Relaxed crystal structures

CuW2O6 (P4/mmm), relaxed in r2SCAN:
{"group": "P4/mmm", "cell": {"a": 5.534, "c": 3.79}, "sites": [["Cu", "1a", 0, 0, 0], ["W", "2f", 0, 0.5, 0], ["O", "2e", 0, 0.5, 0.5], ["O", "4j", 0.2583, 0.2583, 0]]}

CuW2O6 (Immm), relaxed in r2SCAN:
{"group": "Immm", "cell": {"a": 7.455, "b": 7.414, "c": 7.475}, "sites": [["Cu", "2b", 0, 0.5, 0.5], ["Cu", "2d", 0.5, 0, 0.5], ["W", "8k", 0.25, 0.25, 0.25], ["O", "8l", 0, 0.2979, 0.1889], ["O", "8m", 0.2029, 0, 0.284], ["O", "8n", 0.3059, 0.1998, 0]]}

CuW2O6 (P4mm), relaxed in r2SCAN:
{"group": "P4mm", "cell": {"a": 3.76, "c": 70.249}, "sites": [["W", "1a", 0, 0, 0.004], ["W", "1a", 0, 0, 0.0621], ["W", "1a", 0, 0, 0.119], ["W", "1a", 0, 0, 0.1753], ["W", "1a", 0, 0, 0.2316], ["W", "1a", 0, 0, 0.2877], ["W", "1a", 0, 0, 0.3438], ["W", "1a", 0, 0, 0.3998], ["W", "1a", 0, 0, 0.4558], ["W", "1a", 0, 0, 0.5117], ["W", "1a", 0, 0, 0.5676], ["W", "1a", 0, 0, 0.6235], ["W", "1a", 0, 0, 0.6792], ["W", "1a", 0, 0, 0.7349], ["W", "1a", 0, 0, 0.7905], ["W", "1a", 0, 0, 0.8458], ["O", "1a", 0, 0, 0.0284], ["O", "1a", 0, 0, 0.0866], ["O", "1a", 0, 0, 0.1436], ["O", "1a", 0, 0, 0.2001], ["O", "1a", 0, 0, 0.2564], ["O", "1a", 0, 0, 0.3125], ["O", "1a", 0, 0, 0.3686], ["O", "1a", 0, 0, 0.4247], ["O", "1a", 0, 0, 0.4807], ["O", "1a", 0, 0, 0.5366], ["O", "1a", 0, 0, 0.5925], ["O", "1a", 0, 0, 0.6484], ["O", "1a", 0, 0, 0.7042], ["O", "1a", 0, 0, 0.7599], ["O", "1a", 0, 0, 0.8155], ["O", "1a", 0, 0, 0.8712], ["O", "2c", 0.5, 0, 0.9981], ["O", "2c", 0.5, 0, 0.0576], ["O", "2c", 0.5, 0, 0.1151], ["O", "2c", 0.5, 0, 0.1717], ["O", "2c", 0.5, 0, 0.228], ["O", "2c", 0.5, 0, 0.2843], ["O", "2c", 0.5, 0, 0.3404], ["O", "2c", 0.5, 0, 0.3965], ["O", "2c", 0.5, 0, 0.4525], ["O", "2c", 0.5, 0, 0.5084], ["O", "2c", 0.5, 0, 0.5644], ["O", "2c", 0.5, 0, 0.6202], ["O", "2c", 0.5, 0, 0.6761], ["O", "2c", 0.5, 0, 0.7318], ["O", "2c", 0.5, 0, 0.7875], ["O", "2c", 0.5, 0, 0.8431], ["Cu", "1a", 0, 0, 0.8978], ["Cu", "1b", 0.5, 0.5, 0.8992], ["Cu", "2c", 0.5, 0, 0.9215], ["Cu", "1a", 0, 0, 0.9455], ["Cu", "1b", 0.5, 0.5, 0.9452], ["Cu", "2c", 0.5, 0, 0.9684]]}

CuW2O6 (Amm2), relaxed in r2SCAN:
{"group": "Amm2", "cell": {"a": 3.766, "b": 3.767, "c": 137.845}, "sites": [["W", "2a", 0, 0, 0.003], ["W", "2a", 0, 0, 0.0325], ["W", "2a", 0, 0, 0.0614], ["W", "2a", 0, 0, 0.09], ["W", "2a", 0, 0, 0.1185], ["W", "2a", 0, 0, 0.1469], ["W", "2a", 0, 0, 0.1751], ["W", "2a", 0, 0, 0.2031], ["W", "2a", 0, 0, 0.2306], ["W", "2a", 0, 0, 0.2579], ["W", "2a", 0, 0, 0.2854], ["W", "2a", 0, 0, 0.3134], ["W", "2a", 0, 0, 0.3416], ["W", "2a", 0, 0, 0.37], ["W", "2a", 0, 0, 0.3984], ["W", "2a", 0, 0, 0.4271], ["O", "2a", 0, 0, 0.0154], ["O", "2a", 0, 0, 0.045], ["O", "2a", 0, 0, 0.074], ["O", "2a", 0, 0, 0.1026], ["O", "2a", 0, 0, 0.1312], ["O", "2a", 0, 0, 0.1596], ["O", "2a", 0, 0, 0.1879], ["O", "2a", 0, 0, 0.2161], ["O", "2a", 0, 0, 0.2442], ["O", "2a", 0, 0, 0.2723], ["O", "2a", 0, 0, 0.3005], ["O", "2a", 0, 0, 0.3288], ["O", "2a", 0, 0, 0.3573], ["O", "2a", 0, 0, 0.3858], ["O", "2a", 0, 0, 0.4145], ["O", "2a", 0, 0, 0.4432], ["O", "2b", 0.5, 0, 0], ["O", "2b", 0.5, 0, 0.0303], ["O", "2b", 0.5, 0, 0.0595], ["O", "2b", 0.5, 0, 0.0882], ["O", "2b", 0.5, 0, 0.1168], ["O", "2b", 0.5, 0, 0.1453], ["O", "2b", 0.5, 0, 0.1736], ["O", "2b", 0.5, 0, 0.2019], ["O", "2b", 0.5, 0, 0.2302], ["O", "2b", 0.5, 0, 0.2583], ["O", "2b", 0.5, 0, 0.2865], ["O", "2b", 0.5, 0, 0.3148], ["O", "2b", 0.5, 0, 0.3432], ["O", "2b", 0.5, 0, 0.3716], ["O", "2b", 0.5, 0, 0.4002], ["O", "2b", 0.5, 0, 0.4291], ["O", "2a", 0, 0, 0.5], ["O", "2a", 0, 0, 0.5303], ["O", "2a", 0, 0, 0.5595], ["O", "2a", 0, 0, 0.5882], ["O", "2a", 0, 0, 0.6168], ["O", "2a", 0, 0, 0.6453], ["O", "2a", 0, 0, 0.6737], ["O", "2a", 0, 0, 0.702], ["O", "2a", 0, 0, 0.7303], ["O", "2a", 0, 0, 0.7582], ["O", "2a", 0, 0, 0.7864], ["O", "2a", 0, 0, 0.8148], ["O", "2a", 0, 0, 0.8432], ["O", "2a", 0, 0, 0.8716], ["O", "2a", 0, 0, 0.9002], ["O", "2a", 0, 0, 0.929], ["Cu", "2b", 0.5, 0, 0.449], ["Cu", "2a", 0, 0, 0.9492], ["Cu", "2a", 0, 0, 0.4616], ["Cu", "2b", 0.5, 0, 0.9614], ["Cu", "2b", 0.5, 0, 0.4732], ["Cu", "2a", 0, 0, 0.9733], ["Cu", "2a", 0, 0, 0.485], ["Cu", "2b", 0.5, 0, 0.985]]}

WO3 (P4mm), relaxed in r2SCAN:
{"group": "P4mm", "cell": {"a": 3.766, "c": 3.926}, "sites": [["W", "1a", 0, 0, 0.06], ["O", "1a", 0, 0, 0.5052], ["O", "2c", 0.5, 0, 0.0019]]}

CuW2O6 (P1), relaxed in r2SCAN:
{"group": "P1", "cell": {"a": 3.784, "b": 3.782, "c": 68.423, "alpha": 91.57, "beta": 89.98, "gamma": 89.94}, "sites": [["W", "1a", 0.035, 0.031, 0.006], ["W", "1a", 0.0347, 0.06, 0.0649], ["W", "1a", 0.036, 0.09, 0.1224], ["W", "1a", 0.0055, 0.0889, 0.1794], ["W", "1a", -0.0015, 0.1105, 0.2363], ["W", "1a", -0.0094, 0.131, 0.2931], ["W", "1a", 0.0296, 0.1965, 0.3498], ["W", "1a", -0.0133, 0.184, 0.4058], ["W", "1a", 0.0333, 0.2554, 0.4612], ["W", "1a", 0.0284, 0.2772, 0.516], ["W", "1a", -0.0108, 0.2698, 0.5715], ["W", "1a", -0.0084, 0.2998, 0.6278], ["W", "1a", -0.0057, 0.3306, 0.6844], ["W", "1a", -0.0013, 0.3632, 0.741], ["W", "1a", 0.0024, 0.395, 0.7976], ["W", "1a", 0.0389, 0.4588, 0.8543], ["O", "1a", 0.0349, 0.0434, 0.0311], ["O", "1a", 0.0346, 0.0726, 0.0902], ["O", "1a", 0.034, 0.1008, 0.148], ["O", "1a", 0.0256, 0.1211, 0.205], ["O", "1a", 0.0192, 0.1434, 0.262], ["O", "1a", 0.014, 0.1667, 0.3188], ["O", "1a", 0.0177, 0.1985, 0.3758], ["O", "1a", 0.0137, 0.2231, 0.4322], ["O", "1a", 0.0185, 0.2557, 0.4887], ["O", "1a", 0.013, 0.2791, 0.5453], ["O", "1a", 0.0135, 0.308, 0.6019], ["O", "1a", 0.0178, 0.3405, 0.6585], ["O", "1a", 0.0225, 0.3735, 0.7152], ["O", "1a", 0.0272, 0.4063, 0.7718], ["O", "1a", 0.0352, 0.4424, 0.8284], ["O", "1a", 0.0353, 0.4712, 0.8856], ["O", "1a", 0.535, 0.0282, 0.0003], ["O", "1a", 0.5347, 0.058, 0.0608], ["O", "1a", 0.535, 0.0875, 0.1191], ["O", "1a", 0.53, 0.1173, 0.1763], ["O", "1a", 0.5237, 0.1404, 0.2332], ["O", "1a", 0.5168, 0.1623, 0.2901], ["O", "1a", 0.52, 0.1873, 0.3472], ["O", "1a", 0.5121, 0.2148, 0.4039], ["O", "1a", 0.5153, 0.2321, 0.4605], ["O", "1a", 0.5148, 0.2624, 0.5169], ["O", "1a", 0.5132, 0.3014, 0.5737], ["O", "1a", 0.5166, 0.332, 0.6304], ["O", "1a", 0.5205, 0.3645, 0.6871], ["O", "1a", 0.5253, 0.3976, 0.7437], ["O", "1a", 0.5295, 0.4299, 0.8004], ["O", "1a", 0.5369, 0.4588, 0.8574], ["O", "1a", 0.035, 0.5281, 0.0002], ["O", "1a", 0.0347, 0.558, 0.0607], ["O", "1a", 0.0352, 0.5874, 0.119], ["O", "1a", 0.0366, 0.6111, 0.1763], ["O", "1a", 0.0311, 0.6334, 0.2332], ["O", "1a", 0.0244, 0.655, 0.2901], ["O", "1a", 0.0209, 0.6865, 0.3471], ["O", "1a", 0.0198, 0.7074, 0.4039], ["O", "1a", 0.0076, 0.739, 0.4605], ["O", "1a", 0.0097, 0.7666, 0.5168], ["O", "1a", 0.0213, 0.7937, 0.5737], ["O", "1a", 0.0237, 0.8252, 0.6305], ["O", "1a", 0.0279, 0.8575, 0.6871], ["O", "1a", 0.0328, 0.8904, 0.7438], ["O", "1a", 0.0369, 0.9228, 0.8004], ["O", "1a", 0.0372, 0.9585, 0.8574], ["Cu", "1a", 0.5355, 0.4778, 0.8985], ["Cu", "1a", 1.0355, 0.9779, 0.8987], ["Cu", "1a", 1.0355, 0.4901, 0.9233], ["Cu", "1a", 0.5354, 0.9898, 0.9229], ["Cu", "1a", 0.5353, 0.5016, 0.9465], ["Cu", "1a", 1.0353, 1.0018, 0.9468], ["Cu", "1a", 1.0352, 0.5133, 0.9701], ["Cu", "1a", 0.5352, 1.0133, 0.9701]]}

CuW2O6 (Pmma), relaxed in r2SCAN:
{"group": "Pmma", "cell": {"a": 3.767, "b": 3.77, "c": 68.073}, "sites": [["W", "2e", 0.25, 0, 0.0209], ["W", "2e", 0.25, 0, 0.0799], ["W", "2e", 0.25, 0, 0.1379], ["W", "2e", 0.25, 0, 0.1952], ["W", "2e", 0.25, 0, 0.2516], ["W", "2e", 0.25, 0, 0.3071], ["W", "2e", 0.25, 0, 0.3623], ["W", "2e", 0.25, 0, 0.4186], ["O", "2e", 0.25, 0, 0.0461], ["O", "2e", 0.25, 0, 0.1053], ["O", "2e", 0.25, 0, 0.1636], ["O", "2e", 0.25, 0, 0.2212], ["O", "2e", 0.25, 0, 0.2783], ["O", "2e", 0.25, 0, 0.3353], ["O", "2e", 0.25, 0, 0.3923], ["O", "2e", 0.25, 0, 0.4496], ["O", "2e", 0.25, 0, 0.9867], ["O", "2e", 0.25, 0, 0.9244], ["O", "2e", 0.25, 0, 0.8657], ["O", "2e", 0.25, 0, 0.8078], ["O", "2e", 0.25, 0, 0.7503], ["O", "2e", 0.25, 0, 0.6932], ["O", "2e", 0.25, 0, 0.6363], ["O", "2e", 0.25, 0, 0.5787], ["O", "2f", 0.25, 0.5, 0.0177], ["O", "2f", 0.25, 0.5, 0.0758], ["O", "2f", 0.25, 0.5, 0.1343], ["O", "2f", 0.25, 0.5, 0.1923], ["O", "2f", 0.25, 0.5, 0.2499], ["O", "2f", 0.25, 0.5, 0.3069], ["O", "2f", 0.25, 0.5, 0.3636], ["O", "2f", 0.25, 0.5, 0.4212], ["Cu", "2e", 0.25, 0, 0.5367], ["Cu", "2f", 0.25, 0.5, 0.4633], ["Cu", "2e", 0.25, 0, 0.4883], ["Cu", "2f", 0.25, 0.5, 0.5121]]}

CuW2O6 (P-1), relaxed in r2SCAN:
{"group": "P-1", "cell": {"a": 3.78, "b": 3.789, "c": 67.594, "alpha": 90.08, "beta": 90.09, "gamma": 89.96}, "sites": [["W", "2i", 0.2507, 0.0006, 0.0208], ["W", "2i", 0.2525, 0.0021, 0.0797], ["W", "2i", 0.2577, 0.0086, 0.1375], ["W", "2i", 0.23, -0.0239, 0.1945], ["W", "2i", 0.2762, 0.0308, 0.2508], ["W", "2i", 0.2375, -0.0187, 0.3064], ["W", "2i", 0.2867, 0.0402, 0.3621], ["W", "2i", 0.2241, -0.0303, 0.4185], ["O", "2i", 0.2516, 0.0012, 0.0463], ["O", "2i", 0.2535, 0.0028, 0.1054], ["O", "2i", 0.2551, 0.0047, 0.1636], ["O", "2i", 0.2532, 0.0023, 0.2209], ["O", "2i", 0.2569, 0.0066, 0.2781], ["O", "2i", 0.2595, 0.0091, 0.3351], ["O", "2i", 0.256, 0.0049, 0.392], ["O", "2i", 0.2596, 0.0089, 0.4488], ["O", "2i", 0.2496, -0.0004, 0.9868], ["O", "2i", 0.2476, -0.0018, 0.9243], ["O", "2i", 0.2446, -0.0054, 0.8656], ["O", "2i", 0.248, -0.0086, 0.8079], ["O", "2i", 0.2421, 0.0004, 0.7504], ["O", "2i", 0.2453, -0.0113, 0.6934], ["O", "2i", 0.2366, -0.0053, 0.6364], ["O", "2i", 0.2511, -0.0054, 0.5793], ["O", "2i", 0.2506, 0.5005, 0.018], ["O", "2i", 0.2524, 0.5018, 0.076], ["O", "2i", 0.2557, 0.5051, 0.1345], ["O", "2i", 0.258, 0.5013, 0.1922], ["O", "2i", 0.2517, 0.5078, 0.2496], ["O", "2i", 0.2603, 0.5037, 0.3066], ["O", "2i", 0.2568, 0.5133, 0.3636], ["O", "2i", 0.2558, 0.4973, 0.4206], ["Cu", "2i", 0.2493, 0.0001, 0.5366], ["Cu", "2i", 0.2499, 0.4991, 0.4635], ["Cu", "2i", 0.2494, -0.002, 0.4883], ["Cu", "2i", 0.2496, 0.499, 0.5121]]}

CuW2O6 (P-1), relaxed in r2SCAN:
{"group": "P-1", "cell": {"a": 5.274, "b": 5.183, "c": 34.621, "alpha": 87.13, "beta": 88.07, "gamma": 90.5}, "sites": [["W", "2i", 0.2324, 0.2222, 0.0649], ["W", "2i", 0.1853, 0.1939, 0.1772], ["W", "2i", 0.1484, 0.1626, 0.2876], ["W", "2i", 0.1084, 0.1297, 0.3958], ["W", "2i", 0.7326, 0.7272, 0.0478], ["W", "2i", 0.6886, 0.6985, 0.1606], ["W", "2i", 0.6525, 0.6705, 0.2733], ["W", "2i", 0.6089, 0.6238, 0.3852], ["O", "2i", 0.2182, 0.2754, 0.1144], ["O", "2i", 0.1569, 0.1153, 0.2276], ["O", "2i", 0.1457, 0.2108, 0.3402], ["O", "2i", 0.0525, 0.0309, 0.4487], ["O", "2i", 0.7572, 0.8135, 0.9985], ["O", "2i", 0.6979, 0.6502, 0.1113], ["O", "2i", 0.682, 0.7479, 0.2242], ["O", "2i", 0.6069, 0.5618, 0.3368], ["O", "2i", 0.4441, 0.5213, 0.0488], ["O", "2i", 0.0061, 0.9498, 0.0642], ["O", "2i", 0.5135, 0.0166, 0.0626], ["O", "2i", 0.9502, 0.4538, 0.0503], ["O", "2i", 0.4671, 0.4127, 0.1773], ["O", "2i", 0.9134, 0.9775, 0.1615], ["O", "2i", 0.4081, 0.916, 0.1639], ["O", "2i", 0.9644, 0.4724, 0.1751], ["O", "2i", 0.3711, 0.4442, 0.274], ["O", "2i", 0.9223, 0.8807, 0.2911], ["O", "2i", 0.427, 0.9396, 0.2878], ["O", "2i", 0.8741, 0.386, 0.2768], ["O", "2i", 0.3899, 0.3575, 0.411], ["O", "2i", 0.8301, 0.907, 0.3857], ["O", "2i", 0.337, 0.8531, 0.3896], ["O", "2i", 0.8841, 0.4127, 0.4008], ["Cu", "2i", 0.4517, 0.4191, 0.4703], ["Cu", "2i", 0.9405, 0.356, 0.4756], ["Cu", "2i", 0.3452, 0.8962, 0.4796], ["Cu", "2i", 0.7837, 0.79, 0.4714]]}

CuW2O6 (Immm), relaxed in r2SCAN+rVV10:
{"group": "Immm", "cell": {"a": 7.431, "b": 7.395, "c": 7.454}, "sites": [["Cu", "2b", 0, 0.5, 0.5], ["Cu", "2d", 0.5, 0, 0.5], ["W", "8k", 0.25, 0.25, 0.25], ["O", "8l", 0, 0.299, 0.1877], ["O", "8m", 0.2012, 0, 0.2849], ["O", "8n", 0.3067, 0.1986, 0]]}

CuW2O6 (P21/c), relaxed in r2SCAN:
{"group": "P2_1/c", "cell": {"a": 35.288, "b": 5.056, "c": 5.284, "beta": 93.38}, "sites": [["Cu", "4e", 0.0009, 0.0055, 0.2499], ["Cu", "4e", 0.0467, 0.7508, 0.5186], ["W", "4e", 0.1336, 0.5082, 0.7945], ["W", "4e", 0.2407, 0.0103, 0.3033], ["W", "4e", 0.3495, 0.5115, 0.821], ["W", "4e", 0.4589, 0.0065, 0.3243], ["O", "4e", 0.0844, 0.6063, 0.7833], ["O", "4e", 0.1285, 0.2058, 0.9965], ["O", "4e", 0.1479, 0.7047, 0.0858], ["O", "4e", 0.1921, 0.0889, 0.2948], ["O", "4e", 0.2384, 0.7089, 0.5123], ["O", "4e", 0.2562, 0.2075, 0.5966], ["O", "4e", 0.3014, 0.5891, 0.8114], ["O", "4e", 0.3482, 0.2137, 0.0347], ["O", "4e", 0.3665, 0.7131, 0.1093], ["O", "4e", 0.4123, 0.1063, 0.3298], ["O", "4e", 0.4541, 0.7045, 0.5363], ["O", "4e", 0.4805, 0.1882, 0.6381]]}
